Relaxed structures from a DFT study of these cases:
- Si on In's site with added H near the interface of amorphous Al2O3 on amorphous In3GaZn2O8
- Si on In's site near the interface of amorphous Al2O3 on amorphous In3GaZn2O8

They can include metastable forms and reference structures, such as a clean host or a free molecule. Learned potentials proposed many of the starting structures, and made any amorphous part.

A periodic cell (Al52Ga10In29O158SiZn20, charge +1), relaxed in r2SCAN:
270
Lattice="11 0 0 0 11 0 0 0 26.1985" pbc="T T T"
O 7.515 9.488 0.24
O 0.314 10.077 0.205
In 8.243 3.539 0.375
In 2.538 3.785 0.648
O 5.546 7.161 0.644
Zn 6.928 0.251 0.843
Zn 3.563 0.386 0.778
O 9.18 5.21 1.048
Ga 5.714 5.272 1.077
In 3.465 7.485 1.114
In 9.377 9.14 1.059
O 5.937 3.216 1.175
O 1.309 7.749 1.165
O 3.831 5.25 1.441
In 0.053 6.06 1.403
Zn 0.037 2.461 1.615
O 9.169 2.279 1.716
O 3.248 9.717 1.744
O 3.258 2.085 1.927
Zn 1.313 9.732 1.957
O 1.01 4.015 2.291
O 9.402 7.534 2.401
O 5.827 0.159 2.456
O 8.803 10.58 2.525
O 0.844 0.822 2.559
Zn 8.41 5.782 2.739
In 5.284 2.169 2.833
O 6.475 5.654 2.823
O 3.905 7.321 3.187
Zn 4.087 5.253 3.442
Ga 10.276 0.144 3.464
Ga 2.291 1.595 3.483
Zn 8.833 2.799 3.518
O 0.535 6.556 3.617
O 0.185 9.482 3.614
In 4.252 9.526 3.574
O 7.124 2.058 3.957
O 9.389 4.56 4.06
Ga 10.162 7.776 4.097
In 7.229 10.762 4.138
O 3.568 0.478 4.269
O 4.679 3.597 4.258
In 0.603 4.491 4.334
Zn 2.275 7.183 4.3
O 6.104 8.991 4.27
O 10.047 1.572 4.567
In 6.347 6.942 4.61
O 2.602 5.343 4.847
O 1.737 2.619 4.924
O 8.497 7.156 4.997
O 2.839 8.837 5.194
Zn 1.073 9.583 5.379
O 8.855 10.215 5.483
In 6.318 2.988 5.66
O 6.797 5.11 5.901
O 10.8 8.133 5.9
Zn 4.323 0.602 6.034
O 6.353 0.581 5.989
In 8.934 5.065 6.102
In 3.139 3.915 6.164
O 4.929 6.964 6.178
O 0.078 4.915 6.342
In 9.223 1.061 6.411
Zn 1.128 1.685 6.596
O 4.538 2.462 6.664
O 8.139 2.99 6.75
In 8.843 8.452 6.767
O 0.931 10.745 6.877
Zn 0.37 6.633 7.099
In 3.789 8.379 7.079
Zn 5.7 5.716 7.421
O 10.525 2.148 7.584
O 4.266 10.405 7.59
O 9.309 6.5 7.711
O 2.134 2.912 7.764
O 7.092 8.798 7.771
O 1.73 7.845 7.909
In 6.433 10.823 7.967
Ga 0.873 9.528 8.241
O 8.456 0.449 8.326
O 4.216 4.773 8.273
In 4.081 2.658 8.731
In 8.107 2.534 8.814
O 6.097 1.847 8.936
O 10.147 9.173 8.905
In 0.428 3.171 9.12
O 6.508 6.001 9.241
O 4.3 8.106 9.169
Zn 8.542 5.696 9.303
In 6.521 8.112 9.649
O 9.359 3.967 9.706
O 1.808 9.781 9.818
Zn 2.355 7.73 9.926
In 3.98 10.189 9.867
O 3.32 1.177 9.97
O 6.112 10.153 10.083
In 9.415 0.008 10.15
In 4.749 5.342 10.313
O 10.898 1.44 10.355
O 1.873 3.983 10.387
Ga 10.144 8.039 10.434
O 8.456 7.249 10.559
Zn 1.576 0.556 10.68
O 0.626 6.989 10.68
O 8.076 1.579 10.849
O 4.676 3.321 10.778
Zn 6.05 1.704 10.92
O 3.474 6.826 11.341
Ga 3.006 2.92 11.567
O 9.954 9.531 11.585
In 9.284 2.866 11.909
In 1.343 5.42 11.925
O 3.589 9.782 11.973
O 5.667 6.013 12.201
Zn 7.739 6.309 12.225
O 2.126 1.489 12.304
O 10.89 3.95 12.451
Si 4.622 7.258 12.518
O 5.43 1.217 12.646
O 8.039 4.458 12.631
O 5.804 8.425 12.581
O 2.948 4.329 12.775
Zn 5.305 10.325 12.8
O 10.073 1.356 13.315
Ga 9.903 8.982 13.344
O 8.57 7.655 13.442
In 2.419 9.364 13.549
Ga 0.893 1.439 13.624
O 0.603 8.307 13.742
O 3.708 7.409 13.862
O 0.815 5.665 14.028
Ga 5.934 1.995 14.199
Al 10.954 4.168 14.194
Zn 4.039 4.66 14.207
O 5.735 3.826 14.296
Al 7.565 4.152 14.306
O 7.748 2.346 14.455
In 7.016 8.428 14.546
O 1.356 10.902 14.509
O 6.264 10.348 14.613
O 0.961 2.861 14.775
O 9.426 9.918 14.856
Al 0.687 7.061 15.002
O 9.444 4.428 15.098
In 9.196 1.047 15.237
O 7.29 5.669 15.353
O 3.039 9.261 15.586
Al 3.683 7.571 15.841
O 5.255 1.505 15.897
O 4.079 5.712 15.885
O 10.159 7.223 15.885
O 5.612 7.628 15.938
Al 8.949 5.922 16.008
O 1.969 6.828 16.136
Al 1.843 10.454 16.207
O 3.002 3.47 16.335
Al 9.725 8.943 16.34
Al 6.137 10.991 16.251
Al 5.787 5.791 16.415
Al 1.268 2.608 16.553
O 8.04 8.442 16.599
O 10.412 2.013 16.719
Al 2.398 5.133 16.67
O 7.813 0.34 16.759
O 2.073 1.067 16.834
Al 4.543 2.811 16.93
O 0.3 9.662 16.895
O 0.631 4.307 17.019
O 5.742 4.126 17.233
Al 9.787 3.552 17.377
O 5.48 9.797 17.369
Al 6.53 8.241 17.497
O 8.871 5.123 17.576
O 8.047 2.83 17.812
O 3.85 7.715 17.84
O 6.604 6.385 17.968
Al 7.258 4.38 18.145
O 2.602 10.191 18.155
Al 7.904 1.171 18.323
O 4.214 1.964 18.424
O 2.538 5.289 18.425
Al 4.097 9.361 18.361
Al 0.835 9.59 18.635
Al 2.543 1.077 18.675
O 1.431 2.547 18.723
Al 2.703 6.938 18.943
Al 1.096 4.356 19.062
O 1.316 7.975 19.138
O 6.463 0.57 19.167
O 10.203 3.47 19.174
O 6.81 8.534 19.248
O 10.136 9.077 19.233
O 9.326 0.84 19.333
O 0.027 5.738 19.442
O 0.811 0.187 19.507
Al 10.883 1.819 19.484
Al 7.193 6.797 19.695
O 7.478 4.72 19.883
Al 9.42 5.024 19.945
Al 10.648 7.425 19.895
Al 5.059 1.527 19.955
O 8.906 6.798 20.02
O 4.516 9.349 20.143
Al 6.364 9.985 20.302
Al 9.451 10.321 20.251
O 3.332 0.858 20.38
O 3.412 6.776 20.544
O 1.826 4.29 20.872
O 5.909 6.393 20.872
O 5.87 2.835 20.957
O 7.954 10.207 21.083
O 0.438 1.887 21.224
Al 6.096 4.638 21.326
Al 4.802 7.762 21.31
Al 0.945 0.178 21.423
O 5.542 0.365 21.39
O 2.061 9.813 21.538
Al 3.775 10.477 21.488
O 9.799 4.634 21.635
Al 2.909 5.488 21.63
O 0.123 7.433 21.61
O 10.406 10.387 21.707
O 6.142 8.791 21.977
Al 1.342 3.085 22.068
O 4.33 4.579 22.21
Al 6.453 1.693 22.301
Al 1.669 8.148 22.388
Al 0.073 5.759 22.523
O 3.594 8.265 22.587
O 8.122 2.272 22.689
Al 7.526 9.575 22.674
O 7.144 4.844 22.833
O 1.854 6.294 22.79
O 2.731 2.402 22.994
Al 8.767 4.053 22.957
O 0.612 4.036 23.316
O 3.948 10.908 23.303
O 0.972 0.41 23.419
Al 10.435 10.011 23.417
Al 4.096 3.402 23.519
O 8.956 8.908 23.479
O 6.998 0.084 23.593
O 5.543 2.388 23.695
O 9.816 5.901 23.787
Al 2.606 0.85 23.872
O 0.712 8.8 23.86
O 4.966 6.431 24.095
Al 6.514 5.755 24.242
Al 4.098 7.897 24.219
Al 8.457 1.452 24.26
Al 9.215 7.385 24.425
Al 5.369 10.799 24.375
O 9.79 0.321 24.562
O 9.295 3.371 24.593
O 7.515 7.113 24.846
O 5.335 9.09 24.828
Al 0.026 3.86 24.945
O 3.961 3.403 25.304
Al 0.482 0.62 25.361
O 2.774 8.042 25.356
O 2.3 0.628 25.552
Al 5.64 2.598 25.611
O 6.549 4.602 25.588
Al 0.98 8.412 25.626
O 7.415 1.791 25.673
O 5.142 0.773 25.848
O 10.225 7.768 25.818
Al 6.505 8.206 25.833
O 0.407 2.343 25.856
O 0.962 4.962 25.969

A periodic cell (Al52Ga10In29O158SiZn20, charge +1), relaxed in r2SCAN:
270
Lattice="11 0 0 0 11 0 0 0 26.1985" pbc="T T T"
O 7.535 9.492 0.228
O 0.334 10.079 0.202
In 8.257 3.536 0.379
In 2.55 3.745 0.642
O 5.551 7.167 0.641
Zn 3.601 0.35 0.769
Zn 6.948 0.254 0.825
O 9.215 5.19 1.046
In 9.391 9.129 1.049
Ga 5.72 5.268 1.057
In 3.468 7.46 1.105
O 5.962 3.2 1.156
O 1.313 7.744 1.164
O 3.841 5.22 1.434
In 0.075 6.047 1.395
Zn 0.036 2.441 1.62
O 9.168 2.254 1.722
O 3.25 9.689 1.74
O 3.266 2.04 1.934
Zn 1.313 9.722 1.965
O 1.026 3.986 2.284
O 5.831 0.139 2.43
O 9.396 7.521 2.383
O 8.805 10.545 2.544
O 0.837 0.806 2.576
Zn 8.436 5.744 2.737
In 5.305 2.148 2.801
O 6.502 5.615 2.775
O 3.891 7.265 3.182
Zn 4.033 5.171 3.439
Ga 10.278 0.121 3.475
Ga 2.305 1.556 3.499
Zn 8.811 2.73 3.534
O 0.497 6.512 3.61
O 0.18 9.456 3.627
In 4.21 9.462 3.586
O 7.107 1.986 3.99
O 9.376 4.494 4.056
Ga 10.13 7.75 4.089
In 7.205 10.714 4.134
O 4.647 3.522 4.242
O 3.519 0.383 4.298
In 0.573 4.441 4.324
Zn 2.24 7.114 4.267
O 6.075 8.951 4.255
In 6.32 6.885 4.527
O 9.997 1.502 4.62
O 2.566 5.275 4.843
O 1.699 2.568 4.934
O 8.454 7.106 4.961
O 2.786 8.746 5.195
Zn 1.036 9.528 5.41
O 8.772 10.159 5.545
In 6.237 2.896 5.676
O 6.777 5.014 5.777
O 10.728 8.097 5.896
O 6.328 0.512 6.045
Zn 4.297 0.474 6.057
In 8.887 4.966 6.099
O 4.914 6.865 6.094
In 3.052 3.866 6.218
O 0.04 4.85 6.338
In 9.099 1.014 6.458
Zn 1.033 1.639 6.581
O 4.435 2.345 6.647
O 8.028 2.939 6.817
In 8.747 8.367 6.756
O 0.954 10.694 6.91
In 3.72 8.194 7.038
Zn 0.257 6.58 7.085
Zn 5.713 5.606 7.3
O 10.442 2.119 7.547
O 4.276 10.196 7.572
O 9.237 6.426 7.695
O 2.046 2.809 7.825
O 7.039 8.694 7.849
O 1.615 7.796 7.887
In 6.416 10.712 8.018
O 4.098 4.685 8.074
Ga 0.779 9.504 8.271
O 8.385 0.423 8.435
In 3.991 2.534 8.714
In 8.004 2.503 8.894
O 10.065 9.179 8.936
O 6.013 1.773 8.982
In 0.299 3.116 9.136
O 6.466 5.772 9.091
O 4.198 7.787 9.12
Zn 8.491 5.609 9.318
O 9.299 3.904 9.737
In 6.434 7.867 9.691
In 3.912 9.928 9.737
Zn 2.013 7.57 9.841
O 3.429 0.934 9.928
O 1.767 9.658 9.861
In 4.504 5.425 10.036
O 6.006 9.933 10.145
In 9.363 0.018 10.276
O 10.937 1.315 10.276
O 1.709 3.98 10.418
Ga 9.952 8.026 10.427
Zn 1.635 0.569 10.564
O 0.316 6.854 10.601
O 8.319 7.176 10.55
O 4.494 3.393 10.701
Zn 5.846 1.787 10.932
O 7.996 1.6 10.955
O 2.926 6.633 11.309
O 5.4 6.714 11.522
Ga 2.879 3.042 11.615
O 9.819 9.453 11.657
In 1.151 5.423 11.949
O 3.832 9.087 11.887
O 2.152 1.469 12.239
In 9.016 2.921 12.176
Si 4.094 7.435 12.213
Zn 5.926 10.154 12.226
Zn 7.666 6.657 12.402
O 5.443 0.953 12.567
O 10.718 3.937 12.557
O 7.781 4.681 12.647
O 6.649 8.526 12.724
O 2.813 4.347 12.864
O 10.097 1.304 13.335
Ga 9.985 8.893 13.419
Ga 0.916 1.445 13.584
In 2.578 9.425 13.585
O 3.735 7.44 13.787
O 8.854 7.436 13.802
O 0.74 8.364 13.772
O 0.757 5.71 14.047
Ga 6.002 1.629 14.198
O 5.528 3.523 14.166
Al 7.188 4.141 14.204
O 7.784 2.4 14.254
Al 10.992 4.175 14.281
Zn 3.821 4.328 14.415
O 1.535 10.956 14.48
In 7.229 8.701 14.665
O 6.511 10.694 14.741
O 1.048 2.856 14.752
O 9.477 9.906 14.9
Al 0.735 7.104 15.038
In 9.22 1.079 15.256
O 9.611 4.39 15.337
O 7.258 5.54 15.356
O 3.18 9.313 15.595
Al 3.78 7.599 15.804
O 4.141 5.757 15.853
Al 8.972 5.983 15.913
O 5.705 7.693 15.927
O 5.361 1.56 16.022
O 10.271 7.261 16.027
O 2.06 6.888 16.118
Al 1.969 10.503 16.219
O 3.099 3.531 16.269
Al 6.27 0.105 16.444
Al 5.816 5.863 16.428
Al 9.823 8.971 16.429
Al 1.314 2.638 16.549
O 10.48 2.07 16.712
Al 2.466 5.202 16.681
O 8.111 8.509 16.67
O 2.167 1.128 16.825
O 7.975 0.404 16.863
O 0.412 9.733 16.879
Al 4.621 2.873 16.962
O 0.765 4.366 16.986
Al 9.827 3.689 17.22
O 5.77 4.203 17.256
O 5.556 9.832 17.407
Al 6.576 8.269 17.521
O 8.902 5.259 17.572
O 8.098 2.932 17.758
O 3.919 7.751 17.844
O 6.634 6.444 17.978
Al 7.318 4.482 18.115
O 2.681 10.251 18.143
Al 7.994 1.311 18.375
O 2.614 5.335 18.43
Al 4.155 9.392 18.365
O 4.24 2.064 18.459
Al 0.912 9.658 18.623
Al 2.6 1.14 18.681
O 1.494 2.606 18.698
Al 2.759 6.988 18.945
Al 1.139 4.413 19.028
O 6.513 0.663 19.13
O 10.27 3.556 19.082
O 1.382 8.045 19.135
O 10.187 9.148 19.177
O 6.853 8.574 19.271
O 9.385 0.94 19.387
Al 10.936 1.906 19.448
O 0.097 5.813 19.411
O 0.872 0.252 19.48
Al 7.247 6.838 19.711
O 7.523 4.786 19.868
Al 9.48 5.085 19.878
Al 10.7 7.488 19.87
Al 5.106 1.596 19.96
O 8.965 6.862 20.012
O 4.558 9.396 20.145
Al 9.501 10.378 20.229
Al 6.407 10.035 20.294
O 3.376 0.913 20.384
O 3.458 6.823 20.548
O 1.858 4.339 20.862
O 5.958 6.441 20.889
O 5.929 2.885 20.962
O 8.002 10.254 21.062
O 0.482 1.939 21.198
Al 6.15 4.682 21.319
Al 4.846 7.807 21.316
Al 0.991 0.23 21.401
O 5.598 0.416 21.366
O 2.106 9.859 21.524
Al 3.817 10.529 21.475
O 9.851 4.672 21.578
Al 2.949 5.527 21.622
O 0.167 7.489 21.59
O 10.46 10.417 21.681
O 6.177 8.847 21.98
Al 1.376 3.131 22.055
O 4.367 4.614 22.204
Al 6.51 1.734 22.302
Al 1.71 8.19 22.374
Al 0.104 5.798 22.48
O 3.626 8.293 22.592
O 8.176 2.319 22.681
Al 7.573 9.622 22.657
O 7.19 4.88 22.83
O 1.878 6.327 22.777
Al 8.838 4.132 22.945
O 2.759 2.442 22.989
O 0.623 4.063 23.306
O 3.992 10.95 23.282
O 1.01 0.449 23.401
Al 10.476 10.041 23.392
Al 4.132 3.435 23.511
O 8.995 8.938 23.457
O 7.03 0.116 23.574
O 5.581 2.424 23.687
O 9.803 5.92 23.722
Al 2.644 0.883 23.861
O 0.751 8.836 23.851
O 4.99 6.443 24.104
Al 6.542 5.77 24.239
Al 4.116 7.906 24.222
Al 8.525 1.515 24.251
Al 9.23 7.407 24.395
Al 5.407 10.807 24.355
O 9.832 0.347 24.545
O 9.336 3.391 24.594
O 7.537 7.135 24.84
O 5.346 9.105 24.83
Al 0.07 3.852 24.943
O 3.985 3.402 25.298
Al 0.522 0.618 25.352
O 2.786 8.034 25.355
O 2.339 0.619 25.539
Al 5.666 2.596 25.592
O 6.574 4.617 25.587
Al 0.996 8.418 25.616
O 7.449 1.802 25.654
O 5.173 0.776 25.832
O 10.246 7.768 25.788
Al 6.514 8.214 25.83
O 0.452 2.341 25.862
O 0.995 4.959 25.964

A periodic cell (Al52Ga10In29O158SiZn20, charge +1), relaxed in HSE06:
270
Lattice="11 0 0 0 11 0 0 0 26.1985" pbc="T T T"
O 7.525 9.471 0.24
O 0.321 10.059 0.203
In 8.249 3.526 0.381
O 5.53 7.169 0.622
In 2.57 3.751 0.666
Zn 6.937 0.234 0.823
Zn 3.59 0.352 0.78
O 9.232 5.167 1.041
Ga 5.725 5.282 1.059
In 3.463 7.467 1.105
O 1.311 7.713 1.146
In 9.376 9.108 1.057
O 5.97 3.199 1.152
O 3.853 5.221 1.435
In 0.087 6.017 1.401
Zn 0.047 2.42 1.615
O 9.174 2.267 1.714
O 3.254 9.683 1.753
O 3.28 2.044 1.941
Zn 1.317 9.719 1.952
O 1.038 3.97 2.292
O 5.848 0.162 2.438
O 9.434 7.504 2.376
O 8.823 10.533 2.538
O 0.853 0.796 2.584
Zn 8.451 5.743 2.726
In 5.331 2.155 2.798
O 6.513 5.655 2.769
O 3.895 7.271 3.165
Zn 4.067 5.176 3.441
Ga 10.287 0.103 3.477
Ga 2.321 1.549 3.501
Zn 8.839 2.732 3.53
O 0.536 6.497 3.6
O 0.199 9.447 3.616
In 4.215 9.457 3.594
O 7.131 1.996 3.987
O 9.407 4.502 4.047
Ga 10.178 7.739 4.071
In 7.217 10.725 4.133
O 4.7 3.526 4.223
O 6.094 8.961 4.21
O 3.529 0.377 4.303
In 0.612 4.438 4.325
Zn 2.278 7.101 4.285
In 6.36 6.915 4.538
O 10.036 1.507 4.597
O 1.74 2.576 4.93
O 2.609 5.264 4.856
O 8.488 7.128 4.942
O 2.824 8.741 5.196
Zn 1.076 9.526 5.391
O 8.816 10.19 5.508
In 6.282 2.931 5.654
O 6.812 5.041 5.784
O 10.77 8.096 5.875
O 6.357 0.519 6.028
Zn 4.334 0.528 6.053
In 8.926 5.002 6.065
O 4.962 6.93 6.101
In 3.088 3.874 6.235
O 0.072 4.87 6.315
In 9.149 1.039 6.426
Zn 1.086 1.632 6.579
O 4.502 2.4 6.656
In 8.806 8.393 6.713
O 8.081 2.957 6.778
O 1 10.691 6.885
Zn 0.32 6.597 7.084
In 3.766 8.254 7.052
Zn 5.716 5.633 7.298
O 10.493 2.108 7.553
O 9.292 6.446 7.646
O 4.294 10.259 7.573
O 2.107 2.808 7.809
O 7.114 8.727 7.794
O 1.692 7.802 7.898
In 6.441 10.725 7.994
O 4.143 4.715 8.116
Ga 0.873 9.497 8.25
O 8.415 0.442 8.373
In 4.053 2.593 8.734
In 8.032 2.509 8.834
O 10.156 9.2 8.915
O 6.056 1.796 8.966
In 0.374 3.114 9.116
O 6.52 5.825 9.068
O 4.266 7.899 9.114
Zn 8.534 5.641 9.242
In 6.483 7.93 9.622
O 9.327 3.906 9.693
O 1.85 9.734 9.815
In 3.993 10.027 9.773
Zn 2.239 7.636 9.915
O 3.462 1.028 9.987
In 4.609 5.444 10.105
O 6.063 9.977 10.084
In 9.399 0.024 10.175
O 10.934 1.366 10.296
O 1.808 3.932 10.388
Ga 10.089 8.054 10.412
O 8.434 7.224 10.468
Zn 1.64 0.582 10.574
O 4.586 3.414 10.726
O 0.502 6.951 10.659
O 8.038 1.603 10.896
Zn 5.95 1.776 10.931
O 3.231 6.603 11.303
O 5.67 6.748 11.506
Ga 2.961 2.975 11.609
O 9.883 9.53 11.586
In 9.187 2.952 11.934
In 1.36 5.436 11.906
O 3.598 9.074 11.907
Zn 7.726 6.457 12.165
O 2.134 1.451 12.264
Si 4.455 7.62 12.35
O 10.844 3.962 12.423
O 7.93 4.594 12.572
O 5.37 1.271 12.687
O 2.85 4.255 12.885
Zn 5.614 10.447 12.918
O 5.731 8.597 12.989
O 10.05 1.407 13.325
Ga 9.874 9.016 13.356
O 8.533 7.723 13.455
In 2.389 9.37 13.538
Ga 0.882 1.472 13.59
O 0.588 8.347 13.747
O 3.784 7.144 13.791
O 0.77 5.705 13.985
Zn 4.058 5.041 14.059
Ga 5.868 2.165 14.213
O 5.698 4 14.201
Al 10.947 4.194 14.157
Al 7.548 4.269 14.268
O 7.702 2.458 14.41
O 1.442 10.94 14.47
In 7.026 8.478 14.655
O 6.485 10.494 14.705
O 0.939 2.881 14.76
O 9.473 9.975 14.875
O 9.413 4.505 14.994
Al 0.672 7.075 14.986
In 9.134 1.115 15.221
O 7.286 5.732 15.376
O 3.053 9.232 15.519
O 5.262 1.594 15.901
O 10.149 7.258 15.876
Al 3.689 7.558 15.882
O 4.079 5.73 15.975
Al 8.966 5.932 15.989
O 5.608 7.655 16.004
O 1.963 6.827 16.107
Al 1.872 10.464 16.199
Al 6.184 0.098 16.312
Al 9.746 8.981 16.341
O 2.967 3.481 16.4
Al 1.25 2.635 16.538
Al 5.792 5.819 16.451
O 8.056 8.513 16.641
O 10.383 2.061 16.696
Al 2.398 5.145 16.689
O 7.85 0.437 16.813
O 2.037 1.083 16.832
O 0.337 9.665 16.886
Al 4.525 2.869 16.957
O 0.612 4.324 17.036
O 5.764 4.15 17.245
Al 9.802 3.566 17.437
O 5.495 9.852 17.372
Al 6.542 8.276 17.524
O 8.89 5.135 17.552
O 8.066 2.877 17.889
O 3.831 7.758 17.853
O 6.632 6.403 17.993
O 2.621 10.216 18.119
Al 7.276 4.43 18.158
Al 7.935 1.224 18.384
O 4.224 1.978 18.429
O 2.519 5.325 18.441
Al 4.116 9.397 18.368
Al 0.85 9.614 18.63
Al 2.546 1.103 18.669
O 1.435 2.565 18.745
Al 2.703 6.966 18.962
Al 1.092 4.377 19.075
O 6.482 0.598 19.181
O 10.23 3.495 19.215
O 1.326 8.008 19.158
O 10.152 9.104 19.228
O 6.797 8.548 19.268
O 9.36 0.873 19.371
O 0.029 5.767 19.45
O 0.838 0.199 19.516
Al 10.914 1.84 19.521
Al 7.204 6.813 19.719
O 7.498 4.763 19.899
Al 10.66 7.453 19.905
Al 5.071 1.548 19.962
Al 9.432 5.058 19.972
O 8.918 6.831 20.035
O 4.52 9.375 20.147
Al 6.37 10.008 20.316
Al 9.476 10.339 20.257
O 3.348 0.872 20.372
O 3.428 6.789 20.551
O 1.831 4.311 20.888
O 5.921 6.41 20.896
O 5.889 2.857 20.963
O 7.972 10.219 21.074
O 0.469 1.892 21.249
Al 6.111 4.655 21.346
Al 4.813 7.782 21.316
Al 0.966 0.183 21.44
O 5.556 0.392 21.392
O 2.084 9.825 21.549
Al 3.788 10.503 21.484
O 9.82 4.649 21.644
Al 2.922 5.503 21.641
O 0.139 7.446 21.618
O 10.427 10.393 21.712
O 6.148 8.825 21.967
Al 1.359 3.102 22.083
O 4.337 4.587 22.223
Al 6.479 1.712 22.307
Al 1.684 8.159 22.394
Al 0.086 5.769 22.527
O 3.603 8.264 22.593
O 8.14 2.304 22.697
Al 7.538 9.596 22.666
O 7.157 4.86 22.848
O 1.861 6.304 22.796
O 2.74 2.416 23.012
Al 8.797 4.104 22.987
O 0.617 4.045 23.329
O 3.962 10.925 23.292
O 0.994 0.411 23.425
Al 10.441 10.007 23.416
Al 4.113 3.407 23.529
O 8.96 8.913 23.464
O 7.009 0.096 23.575
O 5.557 2.395 23.696
O 9.791 5.902 23.765
Al 2.623 0.856 23.878
O 0.722 8.805 23.859
O 4.975 6.44 24.098
Al 4.105 7.902 24.224
Al 8.501 1.49 24.256
Al 6.521 5.767 24.251
Al 9.213 7.392 24.411
Al 5.386 10.806 24.352
O 9.806 0.322 24.548
O 9.322 3.367 24.604
O 7.518 7.128 24.838
O 5.343 9.101 24.815
Al 0.059 3.82 24.961
O 3.982 3.387 25.312
Al 0.504 0.591 25.352
O 2.78 8.04 25.357
O 2.321 0.604 25.552
Al 5.657 2.576 25.604
O 6.575 4.628 25.602
Al 0.981 8.404 25.623
O 7.434 1.793 25.655
O 5.162 0.76 25.835
O 10.225 7.774 25.793
Al 6.5 8.211 25.822
O 0.422 2.304 25.857
O 0.998 4.912 25.982
